Relaxed crystal structures

Au2ScInO4 (R-3m), relaxed in r2SCAN+rVV10:
{"group": "R-3m", "cell": {"a": 3.259, "c": 36.797}, "sites": [["In", "3a", 0, 0, 0], ["Sc", "3b", 0, 0, 0.5], ["Au", "6c", 0, 0, 0.2486], ["O", "6c", 0, 0, 0.3043], ["O", "6c", 0, 0, 0.1934]]}

AgAuScInO4 (R3m), relaxed in r2SCAN+rVV10:
{"group": "R3m", "cell": {"a": 3.243, "c": 37.161}, "sites": [["In", "3a", 0, 0, 0], ["Sc", "3a", 0, 0, 0.4988], ["Au", "3a", 0, 0, 0.7509], ["Ag", "3a", 0, 0, 0.2481], ["O", "3a", 0, 0, 0.6957], ["O", "3a", 0, 0, 0.8056], ["O", "3a", 0, 0, 0.1926], ["O", "3a", 0, 0, 0.3041]]}

Ag2AuIn3O6 (C2/m), relaxed in r2SCAN+rVV10:
{"group": "C2/m", "cell": {"a": 16.992, "b": 3.277, "c": 6.547, "beta": 106.48}, "sites": [["Au", "2a", 0, 0, 0], ["Ag", "4i", 0.3344, 0, 0.0043], ["In", "2d", 0, 0.5, 0.5], ["In", "4i", 0.1668, 0, 0.4954], ["O", "4i", 0.0352, 0, 0.3235], ["O", "4i", 0.3714, 0, 0.3375], ["O", "4i", 0.7042, 0, 0.3279]]}

Sc4InN5 (R-3m), relaxed in r2SCAN+rVV10:
{"group": "R-3m", "cell": {"a": 3.205, "c": 38.972}, "sites": [["In", "3a", 0, 0, 0], ["Sc", "6c", 0, 0, 0.1998], ["Sc", "6c", 0, 0, 0.4005], ["N", "6c", 0, 0, 0.1004], ["N", "6c", 0, 0, 0.2982], ["N", "3b", 0, 0, 0.5]]}

AgAu2In3O6 (C2/m), relaxed in r2SCAN+rVV10:
{"group": "C2/m", "cell": {"a": 17.043, "b": 3.288, "c": 6.514, "beta": 106.76}, "sites": [["Ag", "2a", 0, 0, 0], ["Au", "4i", 0.3352, 0, -0.0065], ["In", "2d", 0, 0.5, 0.5], ["In", "4i", 0.1668, 0, 0.5081], ["O", "4i", 0.0391, 0, 0.3379], ["O", "4i", 0.369, 0, 0.3194], ["O", "4i", 0.7024, 0, 0.3333]]}

AgAu2In3O6 (C2/m), relaxed in r2SCAN+rVV10:
{"group": "C2/m", "cell": {"a": 5.69, "b": 9.85, "c": 6.516, "beta": 106.78}, "sites": [["Ag", "2a", 0, 0, 0], ["Au", "4g", 0, 0.331, 0], ["In", "2d", 0, 0.5, 0.5], ["In", "4h", 0, 0.1652, 0.5], ["O", "4i", 0.1168, 0, 0.3373], ["O", "8j", 0.1076, 0.3314, 0.3266]]}
